Relaxed point defects in Mg4Se3S (R3m)

Each is one defect in a periodic cell, named by the atoms that it adds and removes. Nearby atoms may have rearranged, and its site needn't be the most stable one. Unless it was free, the lattice is the bulk crystal's, which may come from another functional.

Bi in place of one Se atom (BiMg64S16Se47, charge -1), relaxed in r2SCAN+rVV10:
128
Lattice="-16.5603 0 0 -8.2802 -14.3417 0 -8.2802 4.7806 13.5403" pbc="T T T"
Mg -16.558 -14.311 0.004
Mg -22.768 -10.754 0.039
Mg -18.625 -10.763 0.031
Mg -14.487 -10.748 0.032
Mg -10.34 -10.744 0.038
Mg -20.673 -7.188 0.004
Mg -16.567 -7.169 0.033
Mg -12.448 -7.182 0.006
Mg -18.645 -3.579 0.038
Mg -14.491 -3.586 0.038
Mg -16.561 0.002 0.035
Mg -12.418 -0.013 0.039
Mg -4.143 0.004 0.038
Mg -8.277 -7.15 0.06
Mg -10.334 -3.597 0.062
Mg -6.229 -3.593 0.063
S -10.406 -6.01 0.678
S -6.15 -6.008 0.677
S -8.283 -2.323 0.679
S -22.768 -13.151 0.762
S -18.633 -13.14 0.752
S -14.488 -13.125 0.752
S -10.348 -13.139 0.761
S -20.683 -9.574 0.751
S -16.561 -9.56 0.756
S -12.425 -9.566 0.752
S -8.271 -9.557 0.762
S -18.622 -5.975 0.752
S -14.509 -5.981 0.753
S -16.567 -2.389 0.76
S -12.422 -2.399 0.763
S -4.148 -2.382 0.763
Mg -10.458 -6.042 3.141
Mg -6.093 -6.036 3.14
Mg -8.285 -2.262 3.143
Mg -22.77 -13.158 3.21
Mg -18.645 -13.122 3.196
Mg -14.482 -13.101 3.197
Mg -10.342 -13.136 3.209
Mg -20.666 -9.592 3.196
Mg -16.562 -9.559 3.2
Mg -12.436 -9.584 3.196
Mg -8.265 -9.533 3.214
Mg -18.6 -5.973 3.197
Mg -14.533 -5.989 3.198
Mg -16.573 -2.383 3.209
Mg -12.406 -2.416 3.214
Mg -4.172 -2.388 3.214
Se -20.707 -11.959 4.101
Se -12.412 -11.951 4.102
Se -24.831 -11.948 4.093
Se -16.569 -11.937 4.093
Se -22.709 -8.434 4.089
Se -18.617 -8.364 4.094
Se -14.499 -8.378 4.095
Se -10.388 -8.44 4.09
Se -20.614 -4.773 4.09
Se -16.563 -4.769 4.102
Se -12.51 -4.799 4.092
Bi -8.277 -4.783 4.092
Se -18.638 -1.185 4.092
Se -14.495 -1.205 4.093
Se -10.397 -1.126 4.091
Se -6.183 -1.108 4.092
Mg -22.775 -8.344 6.646
Mg -10.334 -8.349 6.646
Mg -20.725 -4.771 6.646
Mg -12.401 -4.786 6.648
Mg -10.348 -1.215 6.647
Mg -6.225 -1.206 6.648
Mg -20.706 -11.953 6.664
Mg -16.564 -11.954 6.659
Mg -12.415 -11.952 6.664
Mg -24.838 -11.947 6.659
Mg -18.633 -8.359 6.66
Mg -14.487 -8.365 6.661
Mg -16.562 -4.773 6.664
Mg -18.635 -1.192 6.659
Mg -14.49 -1.198 6.659
Mg -24.84 -4.778 6.798
Se -26.91 -10.753 7.549
Se -22.768 -10.749 7.548
Se -18.634 -3.584 7.549
Se -14.488 -3.591 7.548
Se -20.707 0.002 7.549
Se -16.561 0.001 7.55
Se -18.633 -10.752 7.551
Se -14.493 -10.759 7.552
Se -24.836 -7.215 7.619
Se -20.696 -7.163 7.552
Se -16.558 -7.17 7.553
Se -12.42 -7.178 7.554
Se -22.735 -3.555 7.621
Se -10.392 -3.566 7.619
Se -12.422 0 7.55
Se -8.289 0.004 7.553
Mg -26.908 -10.764 10.114
Mg -22.77 -10.76 10.113
Mg -18.635 -10.754 10.118
Mg -14.49 -10.759 10.119
Mg -24.836 -7.184 10.144
Mg -20.7 -7.161 10.115
Mg -16.559 -7.165 10.12
Mg -12.415 -7.174 10.117
Mg -22.762 -3.573 10.147
Mg -18.625 -3.576 10.113
Mg -14.495 -3.582 10.112
Mg -10.363 -3.582 10.145
Mg -20.696 0.005 10.114
Mg -16.561 0.002 10.121
Mg -12.431 0.004 10.115
Mg -8.288 -0.001 10.116
Se -28.98 -9.566 11.01
Se -24.839 -9.569 10.996
Se -20.702 -9.554 11.008
Se -16.561 -9.56 11.006
Se -26.909 -5.98 11.017
Se -22.768 -5.971 11.018
Se -18.627 -5.969 11.009
Se -14.486 -5.976 11.009
Se -24.846 -2.387 11.018
Se -20.695 -2.383 10.998
Se -16.558 -2.389 11.011
Se -12.428 -2.387 10.995
Se -22.775 1.193 11.009
Se -18.632 1.194 11.013
Se -14.492 1.198 11.014
Se -10.357 1.198 11.008

Bi in place of one Se atom (BiMg64S16Se47, atomic moments summing to 0.6 μB), relaxed in r2SCAN+rVV10:
128
Lattice="-16.5603 0 0 -8.2802 -14.3417 0 -8.2802 4.7806 13.5403" pbc="T T T"
Mg -16.564 -14.326 0.016
Mg -14.496 -10.763 0.049
Mg -22.777 -10.746 0.029
Mg -10.35 -10.746 0.031
Mg -20.682 -7.183 0.016
Mg -16.568 -7.183 0.041
Mg -12.458 -7.189 0.005
Mg -8.291 -7.152 0.036
Mg -18.628 -3.587 0.029
Mg -14.498 -3.588 0.028
Mg -10.368 -3.594 0.008
Mg -16.562 0.006 0.029
Mg -12.428 -0.001 0.026
Mg -4.138 0.007 0.029
Mg -18.643 -10.768 0.069
S -10.407 -5.993 0.686
S -6.179 -5.966 0.681
S -12.427 -2.392 0.748
S -8.272 -2.383 0.653
S -4.136 -2.385 0.749
S -18.636 -13.162 0.774
S -14.494 -13.151 0.764
S -22.773 -13.138 0.75
S -10.349 -13.137 0.755
S -20.709 -9.56 0.774
S -16.569 -9.573 0.773
S -12.431 -9.567 0.757
S -8.282 -9.543 0.751
S -18.628 -5.98 0.76
S -14.509 -5.982 0.753
S -16.563 -2.387 0.756
Mg -10.6 -6.047 3.111
Mg -6.023 -5.896 3.096
Mg -8.184 -2.303 3.058
Mg -18.637 -13.183 3.218
Mg -22.776 -13.124 3.194
Mg -14.486 -13.137 3.206
Mg -10.334 -13.115 3.198
Mg -16.58 -9.583 3.216
Mg -12.456 -9.589 3.199
Mg -20.722 -9.548 3.217
Mg -8.288 -9.508 3.191
Mg -18.593 -5.985 3.2
Mg -14.559 -5.994 3.195
Mg -16.55 -2.373 3.199
Mg -12.429 -2.394 3.189
Mg -4.102 -2.359 3.192
Se -16.572 -11.974 4.101
Se -12.422 -11.963 4.097
Se -24.83 -11.904 4.081
Se -20.696 -11.949 4.089
Se -18.64 -8.37 4.101
Se -14.515 -8.379 4.095
Se -10.402 -8.408 4.088
Se -22.782 -8.283 4.079
Se -16.572 -4.757 4.104
Se -12.551 -4.765 4.105
Se -20.595 -4.729 4.114
Se -10.309 -1.26 4.08
Se -18.604 -1.158 4.091
Se -14.481 -1.169 4.084
Se -6.166 -1.177 4.102
Bi -8.39 -4.885 4.272
Mg -24.839 -11.933 6.648
Mg -16.561 -11.952 6.668
Mg -20.697 -11.95 6.654
Mg -12.42 -11.946 6.661
Mg -18.627 -8.362 6.668
Mg -14.492 -8.362 6.662
Mg -22.77 -8.335 6.655
Mg -10.355 -8.346 6.655
Mg -20.694 -4.772 6.68
Mg -16.556 -4.772 6.668
Mg -12.418 -4.779 6.669
Mg -18.627 -1.185 6.657
Mg -14.489 -1.188 6.651
Mg -10.33 -1.218 6.659
Mg -6.214 -1.199 6.673
Mg -24.824 -4.801 7.03
Se -14.492 -10.753 7.548
Se -26.913 -10.745 7.536
Se -22.762 -10.739 7.52
Se -20.701 0.006 7.539
Se -16.556 0.016 7.532
Se -12.404 -0.004 7.52
Se -18.63 -10.754 7.553
Se -20.695 -7.163 7.555
Se -16.559 -7.165 7.552
Se -12.425 -7.166 7.555
Se -22.708 -3.551 7.649
Se -18.619 -3.572 7.555
Se -14.49 -3.573 7.553
Se -10.397 -3.565 7.648
Se -8.281 -0.001 7.554
Se -24.842 -7.254 7.666
Mg -26.916 -10.754 10.099
Mg -18.63 -10.753 10.119
Mg -14.493 -10.753 10.115
Mg -22.761 -10.745 10.087
Mg -20.698 -7.162 10.123
Mg -16.559 -7.164 10.119
Mg -12.42 -7.166 10.12
Mg -18.617 -3.576 10.117
Mg -14.497 -3.577 10.116
Mg -20.704 0.008 10.102
Mg -16.56 0.007 10.096
Mg -12.406 0 10.087
Mg -8.281 -0.004 10.121
Mg -24.844 -7.2 10.205
Mg -26.932 -3.583 10.193
Mg -22.746 -3.575 10.187
Se -28.981 -9.559 11.001
Se -24.838 -9.595 11.013
Se -20.7 -9.554 11.004
Se -16.561 -9.556 11.004
Se -26.918 -5.984 11.048
Se -22.767 -5.978 11.031
Se -18.628 -5.966 11.007
Se -14.489 -5.967 11.005
Se -24.841 -2.392 11.025
Se -20.68 -2.374 11.004
Se -16.556 -2.374 11.007
Se -12.437 -2.375 11.011
Se -22.773 1.196 11.002
Se -18.633 1.199 10.982
Se -14.476 1.202 10.954
Se -10.349 1.195 11.003
Mg -14.468 1.204 13.513

Sb in place of one Se atom (Mg28S7SbSe20, charge +1), relaxed in r2SCAN+rVV10:
56
Lattice="-10.3502 -3.5854 0 -8.2802 7.1708 0 -2.07 -1.1951 -13.5403" pbc="T T T"
Mg -6.205 -1.19 -13.482
Mg -14.498 -1.142 -13.5
Mg -12.405 2.364 -13.466
Mg -8.276 2.394 -13.481
Mg -10.313 -1.285 -13.401
Mg -2.118 -1.202 -13.425
Mg -16.61 2.488 -13.238
S -16.571 0.047 -12.801
S -12.378 -0.034 -12.802
S -8.284 -0.012 -12.797
S -4.166 0.062 -12.798
S -14.448 3.602 -12.755
S -10.344 3.566 -12.794
S -10.455 -3.594 -12.593
Mg -16.579 0.04 -10.36
Mg -4.151 0.05 -10.363
Mg -10.334 3.549 -10.361
Mg -12.428 -0.014 -10.341
Mg -8.307 -0.018 -10.344
Mg -14.483 3.606 -10.314
Mg -10.428 -3.592 -10.175
Se -12.383 4.808 -9.56
Se -14.496 1.206 -9.47
Se -6.243 1.234 -9.54
Se -12.481 -2.36 -9.353
Se -8.302 -2.401 -9.443
Se -10.365 1.178 -9.44
Se -8.306 4.743 -9.401
Mg -6.233 1.271 -7.012
Mg -12.402 4.782 -7.041
Mg -8.355 -2.418 -6.885
Mg -14.557 1.189 -6.912
Mg -10.413 1.155 -6.887
Mg -8.361 4.704 -6.856
Mg -12.477 -2.409 -6.806
Se -6.213 -1.157 -6.288
Se -12.482 2.429 -6.065
Se -14.546 -1.182 -5.972
Se -8.319 2.298 -5.958
Se -16.651 2.352 -6.036
Se -10.394 -1.208 -5.937
Se -10.408 5.934 -5.949
Mg -5.739 -0.951 -3.881
Mg -12.335 2.576 -3.556
Mg -16.866 2.341 -3.503
Mg -10.428 -1.225 -3.397
Mg -8.165 2.243 -3.432
Mg -4.067 2.51 -3.428
Mg -10.34 5.896 -3.395
Se -7.999 -0.593 -2.491
Se -3.988 0.129 -2.518
Se -12.413 0.227 -2.544
Se -10.227 3.486 -2.514
Se -6.208 3.562 -2.52
Se -10.508 -3.558 -2.448
Sb -14.935 4.037 -2.433

Sb in place of one Se atom (Mg28S7SbSe20, charge +3), loosely relaxed in r2SCAN+rVV10:
56
Lattice="-10.3502 -3.5854 0 -8.2802 7.1708 0 -2.07 -1.1951 -13.5403" pbc="T T T"
Mg -6.379 -1.143 -13.391
Mg -12.415 2.217 -13.435
Mg -12.052 -4.595 -13.339
S -4.12 -0.185 -12.936
S -12.464 -0.112 -12.893
S -16.536 0.009 -12.925
S -8.338 0.121 -12.873
S -14.339 3.637 -12.869
S -10.458 3.676 -12.93
S -10.056 -3.443 -12.755
Mg -16.536 0.003 -10.504
Mg -4.185 -0.108 -10.395
Mg -12.47 -0.046 -10.449
Mg -8.31 0.041 -10.416
Mg -10.433 3.578 -10.396
Mg -10.199 -3.512 -10.344
Mg -14.382 3.597 -10.326
Se -8.297 4.791 -9.675
Se -12.418 -2.467 -9.633
Se -10.413 1.172 -9.568
Se -6.207 1.214 -9.595
Se -8.162 -2.33 -9.5
Se -14.505 1.18 -9.519
Se -12.365 4.789 -9.273
Mg -12.478 -1.942 -7.203
Mg -7.915 4.576 -7.235
Mg -8.332 -2.419 -6.973
Mg -10.4 1.129 -7.007
Mg -6.33 1.145 -7.046
Mg -14.574 1.154 -6.947
Mg -12.647 4.655 -6.661
Se -4.246 2.287 -6.089
Se -8.394 2.421 -6.123
Se -10.4 -1.266 -6.046
Se -6.377 -1.15 -6.014
Se -12.475 2.221 -6.042
Se -16.623 2.386 -6.019
Sb -10.816 5.763 -4.515
Mg -8.218 2.458 -3.581
Mg -10.347 -1.216 -3.461
Mg -6.335 -1.192 -3.484
Mg -12.484 2.369 -3.511
Mg -4.071 2.413 -3.546
Mg -16.546 2.368 -3.432
Se -4.047 -0.107 -2.695
Se -10.372 3.781 -2.73
Se -12.398 -0.006 -2.611
Se -8.329 0.119 -2.623
Se -6.155 3.546 -2.63
Se -14.474 3.62 -2.606
Se -10.139 -3.487 -2.323
Mg -10.108 6.153 -1.371
Mg -12.473 -0.1 -0.077
Mg -8.256 0.044 -0.078
Mg -14.361 3.588 -0.06
Mg -6.223 3.687 -0.083

Sb in place of one Se atom (Mg28S7SbSe20, charge +2, atomic moments summing to 0.5 μB), loosely relaxed in r2SCAN+rVV10:
56
Lattice="-10.3502 -3.5854 0 -8.2802 7.1708 0 -2.07 -1.1951 -13.5403" pbc="T T T"
Mg -14.433 -1.158 -13.48
Mg -2.073 -1.186 -13.48
Mg -12.404 2.388 -13.459
Mg -8.296 2.43 -13.491
Mg -10.308 -1.15 -13.439
Mg -6.165 -1.12 -13.403
Mg -16.554 2.386 -12.964
S -10.345 -3.562 -12.768
S -16.544 -0.022 -12.759
S -12.384 0.017 -12.76
S -8.25 0.047 -12.764
S -14.48 3.617 -12.782
S -10.359 3.607 -12.792
S -4.094 0.057 -12.729
Mg -10.392 3.558 -10.37
Mg -10.415 -3.599 -10.301
Mg -16.597 -0.115 -10.295
Mg -12.434 -0.023 -10.328
Mg -8.312 -0.023 -10.329
Mg -4.128 0.005 -10.299
Mg -14.483 3.57 -10.307
Se -8.303 -2.421 -9.471
Se -14.534 1.151 -9.504
Se -10.369 1.181 -9.464
Se -8.32 4.729 -9.519
Se -12.438 -2.388 -9.388
Se -12.435 4.777 -9.449
Se -6.237 1.095 -9.347
Mg -14.619 1.016 -6.967
Mg -8.48 4.584 -6.987
Mg -8.497 -2.589 -6.949
Mg -10.396 1.023 -6.945
Mg -12.428 4.65 -6.931
Mg -12.494 -2.502 -6.85
Mg -6.315 1.189 -6.829
Se -16.748 2.174 -6.201
Se -12.512 2.241 -6.121
Se -10.429 -1.301 -5.95
Se -10.441 5.866 -5.959
Se -8.404 2.25 -5.911
Se -4.221 2.259 -5.927
Se -6.327 -1.573 -5.787
Mg -16.823 2.36 -3.682
Mg -11.918 2.444 -3.656
Sb -14.441 3.904 -3.641
Mg -10.302 -1.108 -3.404
Mg -6.002 -0.464 -3.355
Mg -8.179 2.508 -3.354
Mg -3.992 2.641 -3.406
Mg -10.287 6.094 -3.416
Se -10.307 -3.467 -2.504
Se -8.239 0.11 -2.475
Se -12.304 0.242 -2.515
Se -6.106 3.723 -2.525
Se -10.186 3.751 -2.47
Se -3.888 0.296 -2.412

Sb in place of one Se atom (Mg64S16SbSe47, charge -1), relaxed in r2SCAN+rVV10:
128
Lattice="-16.5603 0 0 -8.2802 -14.3417 0 -8.2802 4.7806 13.5403" pbc="T T T"
Mg -16.554 -14.319 0.009
Mg -22.766 -10.756 0.038
Mg -18.621 -10.764 0.031
Mg -14.485 -10.752 0.032
Mg -10.338 -10.747 0.037
Mg -20.674 -7.188 0.009
Mg -16.562 -7.171 0.033
Mg -12.439 -7.182 0.011
Mg -18.639 -3.581 0.037
Mg -14.485 -3.587 0.039
Mg -16.558 0 0.034
Mg -12.413 -0.015 0.038
Mg -4.139 -0.001 0.038
Mg -8.273 -7.151 0.058
Mg -10.327 -3.599 0.061
Mg -6.225 -3.596 0.06
S -10.397 -6.009 0.692
S -6.152 -6.007 0.69
S -8.277 -2.333 0.692
S -22.764 -13.152 0.761
S -18.629 -13.143 0.752
S -14.484 -13.131 0.753
S -10.345 -13.142 0.761
S -20.682 -9.575 0.75
S -16.556 -9.562 0.756
S -12.422 -9.568 0.751
S -8.269 -9.558 0.763
S -18.619 -5.976 0.752
S -14.503 -5.981 0.754
S -16.561 -2.391 0.761
S -12.415 -2.401 0.765
S -4.144 -2.387 0.764
Mg -22.766 -13.157 3.209
Mg -18.638 -13.126 3.196
Mg -14.48 -13.109 3.198
Mg -10.339 -13.139 3.209
Mg -20.669 -9.587 3.196
Mg -16.558 -9.56 3.2
Mg -12.431 -9.581 3.196
Mg -8.265 -9.535 3.214
Mg -18.602 -5.975 3.196
Mg -14.523 -5.987 3.199
Mg -10.422 -6.022 3.159
Mg -6.126 -6.018 3.157
Mg -16.567 -2.385 3.209
Mg -12.4 -2.414 3.216
Mg -4.166 -2.391 3.215
Mg -8.279 -2.303 3.16
Se -20.701 -11.959 4.099
Se -12.41 -11.952 4.1
Se -24.828 -11.948 4.092
Se -16.564 -11.94 4.093
Se -22.713 -8.425 4.087
Se -18.615 -8.366 4.093
Se -14.495 -8.377 4.094
Se -10.383 -8.43 4.088
Se -20.623 -4.778 4.089
Se -16.56 -4.773 4.1
Se -12.495 -4.798 4.091
Sb -8.275 -4.783 4.086
Se -18.634 -1.188 4.092
Se -14.489 -1.205 4.092
Se -10.384 -1.134 4.09
Se -6.184 -1.12 4.091
Mg -10.332 -8.35 6.645
Mg -22.776 -8.347 6.644
Mg -20.721 -4.772 6.645
Mg -12.398 -4.784 6.647
Mg -10.344 -1.217 6.646
Mg -6.22 -1.208 6.648
Mg -20.703 -11.954 6.662
Mg -16.562 -11.956 6.659
Mg -12.413 -11.953 6.663
Mg -24.836 -11.948 6.659
Mg -18.632 -8.36 6.659
Mg -14.484 -8.366 6.66
Mg -16.56 -4.775 6.663
Mg -8.276 -4.779 6.747
Mg -18.632 -1.193 6.659
Mg -14.487 -1.199 6.659
Se -26.908 -10.753 7.549
Se -22.766 -10.75 7.547
Se -18.632 -3.586 7.548
Se -14.484 -3.591 7.548
Se -16.558 0 7.549
Se -12.417 -0.002 7.548
Se -18.631 -10.753 7.55
Se -14.49 -10.759 7.551
Se -24.834 -7.206 7.608
Se -20.696 -7.165 7.55
Se -16.557 -7.171 7.551
Se -12.416 -7.177 7.552
Se -22.739 -3.562 7.611
Se -10.38 -3.572 7.609
Se -20.704 0 7.55
Se -8.285 0.001 7.552
Mg -26.904 -10.765 10.114
Mg -22.767 -10.762 10.113
Mg -18.632 -10.756 10.118
Mg -14.486 -10.761 10.118
Mg -24.833 -7.184 10.135
Mg -20.698 -7.164 10.113
Mg -16.555 -7.167 10.119
Mg -12.411 -7.175 10.116
Mg -22.76 -3.578 10.14
Mg -18.623 -3.578 10.113
Mg -14.489 -3.584 10.113
Mg -10.355 -3.586 10.138
Mg -20.692 0.002 10.115
Mg -16.556 -0.001 10.121
Mg -12.425 -0.001 10.113
Mg -8.282 -0.004 10.115
Se -28.976 -9.567 11.009
Se -24.835 -9.569 10.997
Se -20.699 -9.556 11.008
Se -16.558 -9.562 11.006
Se -26.904 -5.982 11.015
Se -22.766 -5.974 11.016
Se -18.626 -5.972 11.008
Se -14.482 -5.978 11.009
Se -24.84 -2.39 11.017
Se -20.693 -2.387 10.999
Se -16.554 -2.392 11.012
Se -12.42 -2.391 10.997
Se -22.77 1.19 11.009
Se -18.627 1.193 11.014
Se -14.486 1.195 11.012
Se -10.351 1.195 11.008

Sb in place of one Se atom (Mg64S16SbSe47, atomic moments summing to 0.4 μB), relaxed in r2SCAN+rVV10:
128
Lattice="-16.5603 0 0 -8.2802 -14.3417 0 -8.2802 4.7806 13.5403" pbc="T T T"
Mg -16.563 -14.327 0.015
Mg -14.494 -10.762 0.047
Mg -22.777 -10.746 0.029
Mg -10.35 -10.747 0.031
Mg -20.685 -7.181 0.017
Mg -16.567 -7.183 0.039
Mg -12.452 -7.187 0.008
Mg -8.291 -7.152 0.036
Mg -18.627 -3.589 0.027
Mg -14.497 -3.589 0.027
Mg -10.368 -3.596 0.005
Mg -16.561 0.004 0.029
Mg -12.427 -0.001 0.025
Mg -4.137 0.005 0.028
Mg -18.642 -10.766 0.065
S -22.772 -13.138 0.75
S -10.401 -5.99 0.699
S -6.183 -5.965 0.693
S -12.426 -2.393 0.748
S -8.272 -2.385 0.658
S -4.135 -2.387 0.747
S -18.634 -13.16 0.772
S -14.493 -13.152 0.764
S -10.35 -13.138 0.755
S -20.709 -9.559 0.772
S -16.567 -9.573 0.772
S -12.429 -9.567 0.758
S -8.283 -9.543 0.752
S -18.628 -5.981 0.76
S -14.506 -5.983 0.753
S -16.562 -2.388 0.755
Mg -10.561 -6.024 3.13
Mg -6.039 -5.894 3.111
Mg -8.191 -2.322 3.063
Mg -18.634 -13.182 3.216
Mg -22.777 -13.125 3.194
Mg -14.485 -13.144 3.206
Mg -10.334 -13.117 3.198
Mg -16.577 -9.583 3.214
Mg -12.452 -9.585 3.2
Mg -20.722 -9.548 3.216
Mg -8.29 -9.51 3.193
Mg -18.595 -5.985 3.2
Mg -14.55 -5.994 3.194
Mg -16.549 -2.375 3.199
Mg -12.427 -2.396 3.19
Mg -4.1 -2.362 3.191
Se -16.568 -11.975 4.1
Se -12.422 -11.962 4.096
Se -24.831 -11.904 4.081
Se -20.695 -11.949 4.088
Se -18.639 -8.371 4.1
Se -14.513 -8.38 4.095
Se -10.398 -8.397 4.089
Se -22.784 -8.284 4.08
Se -16.57 -4.76 4.102
Se -12.537 -4.769 4.106
Se -20.602 -4.731 4.115
Se -10.307 -1.261 4.078
Se -18.604 -1.16 4.09
Se -14.48 -1.171 4.083
Se -6.172 -1.189 4.098
Sb -8.368 -4.874 4.236
Mg -24.84 -11.936 6.647
Mg -20.697 -11.951 6.654
Mg -16.56 -11.954 6.667
Mg -12.42 -11.949 6.66
Mg -18.628 -8.363 6.667
Mg -14.491 -8.363 6.66
Mg -22.773 -8.337 6.657
Mg -10.355 -8.349 6.655
Mg -20.697 -4.773 6.68
Mg -16.557 -4.774 6.666
Mg -12.419 -4.779 6.669
Mg -18.628 -1.189 6.656
Mg -14.489 -1.191 6.65
Mg -10.33 -1.222 6.658
Mg -6.215 -1.207 6.67
Mg -24.829 -4.811 6.953
Se -14.491 -10.754 7.546
Se -26.914 -10.748 7.535
Se -22.763 -10.74 7.519
Se -20.704 0.001 7.536
Se -16.558 0.013 7.531
Se -12.403 -0.007 7.517
Se -18.63 -10.756 7.551
Se -20.697 -7.165 7.554
Se -16.559 -7.166 7.55
Se -12.424 -7.167 7.553
Se -22.724 -3.563 7.633
Se -18.622 -3.575 7.554
Se -14.491 -3.576 7.552
Se -10.387 -3.574 7.633
Se -8.279 -0.005 7.551
Se -24.845 -7.247 7.655
Mg -26.917 -10.754 10.099
Mg -18.63 -10.756 10.118
Mg -14.493 -10.756 10.113
Mg -22.763 -10.746 10.086
Mg -20.701 -7.165 10.121
Mg -16.561 -7.165 10.117
Mg -12.422 -7.166 10.118
Mg -18.622 -3.579 10.116
Mg -14.501 -3.577 10.116
Mg -20.706 0.003 10.1
Mg -16.562 0.006 10.096
Mg -12.408 -0.001 10.085
Mg -8.281 -0.009 10.118
Mg -24.847 -7.195 10.195
Mg -22.752 -3.58 10.174
Mg -10.372 -3.586 10.18
Se -28.982 -9.559 10.999
Se -24.84 -9.591 11.01
Se -20.701 -9.557 11.003
Se -16.561 -9.558 11.003
Se -26.92 -5.983 11.045
Se -22.77 -5.981 11.029
Se -18.631 -5.968 11.006
Se -14.492 -5.968 11.004
Se -24.843 -2.397 11.021
Se -20.686 -2.379 11.003
Se -16.562 -2.375 11.008
Se -12.438 -2.378 11.008
Se -22.774 1.193 11.001
Se -18.636 1.197 10.98
Se -14.479 1.201 10.953
Se -10.349 1.191 11.002
Mg -14.468 1.203 13.513

P in place of one Se atom (Mg28PS7Se20, charge +3), relaxed in r2SCAN+rVV10:
56
Lattice="-10.3502 -3.5854 0 -8.2802 7.1708 0 -2.07 -1.1951 -13.5403" pbc="T T T"
Mg -14.4 -1.168 -13.482
Mg -10.264 -1.162 -13.464
Mg -20.657 2.397 -13.524
Mg -8.261 2.443 -13.511
Mg -6.157 -1.129 -13.419
Mg -12.371 2.395 -13.426
Mg -16.549 2.371 -12.96
S -10.323 -3.564 -12.779
S -16.509 -0.029 -12.775
S -12.344 0.008 -12.778
S -4.069 0.037 -12.78
S -8.233 0.065 -12.775
S -14.478 3.604 -12.799
S -10.323 3.616 -12.801
Mg -12.456 -0.048 -10.35
Mg -4.137 -0.003 -10.354
Mg -10.39 3.59 -10.392
Mg -10.429 -3.607 -10.33
Mg -16.598 -0.118 -10.33
Mg -8.371 0.013 -10.349
Mg -14.529 3.582 -10.325
Se -8.343 -2.387 -9.486
Se -14.54 1.159 -9.513
Se -8.315 4.723 -9.527
Se -12.463 4.77 -9.479
Se -12.458 -2.408 -9.403
Se -6.257 1.089 -9.389
Se -10.442 1.224 -9.424
Mg -8.683 -2.616 -7.002
Mg -10.269 0.931 -6.968
Mg -14.822 0.986 -7.019
Mg -8.612 4.587 -7.017
Mg -12.517 4.776 -6.993
Mg -12.589 -2.522 -6.882
Mg -6.368 1.416 -6.928
Se -16.895 2.172 -6.228
Se -10.563 -1.289 -5.916
Se -8.469 2.272 -5.874
Se -4.265 2.276 -5.919
Se -10.535 5.86 -5.934
Se -6.473 -1.69 -5.767
Se -12.931 2.435 -5.839
P -14.237 3.694 -4.344
Mg -16.558 2.392 -3.751
Mg -10.222 -1.071 -3.37
Mg -5.876 -0.818 -3.378
Mg -11.95 2.54 -3.398
Mg -3.968 2.541 -3.372
Mg -10.102 6.098 -3.406
Mg -8.061 2.446 -3.31
Se -10.088 -3.462 -2.559
Se -8.062 0.015 -2.506
Se -12.28 0.223 -2.522
Se -6.018 3.756 -2.545
Se -3.838 0.16 -2.447
Se -10.066 3.749 -2.44

P in place of one Se atom (Mg28PS7Se20, charge +2, atomic moments summing to 0.5 μB), relaxed in r2SCAN+rVV10:
56
Lattice="-10.3502 -3.5854 0 -8.2802 7.1708 0 -2.07 -1.1951 -13.5403" pbc="T T T"
Mg -12.592 -4.551 -13.513
Mg -10.389 -1.215 -13.532
S -14.769 3.508 -12.954
S -4.332 0.136 -12.862
S -10.467 -3.59 -12.775
S -8.3 -0.093 -12.762
S -16.562 0.018 -12.767
S -12.412 0.02 -12.781
S -11.195 3.988 -12.309
Mg -14.599 3.492 -10.551
P -12.309 4.701 -10.627
Mg -3.992 0.162 -10.447
Mg -10.263 -3.535 -10.348
Mg -16.433 -0.037 -10.319
Mg -12.344 0.043 -10.346
Mg -8.181 -0.006 -10.325
Mg -10 3.541 -10.153
Se -14.397 1.226 -9.462
Se -8.181 -2.375 -9.443
Se -12.315 -2.346 -9.448
Se -10.258 1.194 -9.422
Se -6.095 1.151 -9.446
Se -8.08 4.85 -9.396
Mg -12.391 -2.351 -6.89
Mg -8.279 -2.423 -6.886
Mg -14.485 1.215 -6.904
Mg -6.168 1.223 -6.884
Mg -10.268 1.15 -6.849
Mg -8.219 4.757 -6.829
Mg -12.407 4.78 -6.307
Se -14.458 -1.17 -6.043
Se -10.318 -1.221 -5.971
Se -6.24 -1.164 -6.005
Se -12.37 2.334 -6.019
Se -16.529 2.388 -5.984
Se -8.24 2.381 -5.975
Se -10.285 6.007 -6.005
Mg -4.158 2.387 -3.511
Mg -10.378 -1.247 -3.414
Mg -6.271 -1.19 -3.423
Mg -12.42 2.332 -3.436
Mg -8.322 2.345 -3.413
Mg -16.577 2.382 -3.444
Mg -10.355 5.996 -3.41
Se -4.177 0.009 -2.593
Se -14.503 3.561 -2.635
Se -10.371 3.593 -2.551
Se -6.24 3.568 -2.568
Se -10.356 -3.633 -2.481
Se -12.451 -0.034 -2.548
Se -8.329 -0.025 -2.527
Mg -5.628 3.195 -0.198
Mg -14.723 3.536 -0.108
Mg -4.216 -0.103 -0.042
Mg -12.403 0.113 -0.012
Mg -10.663 3.518 -0.031
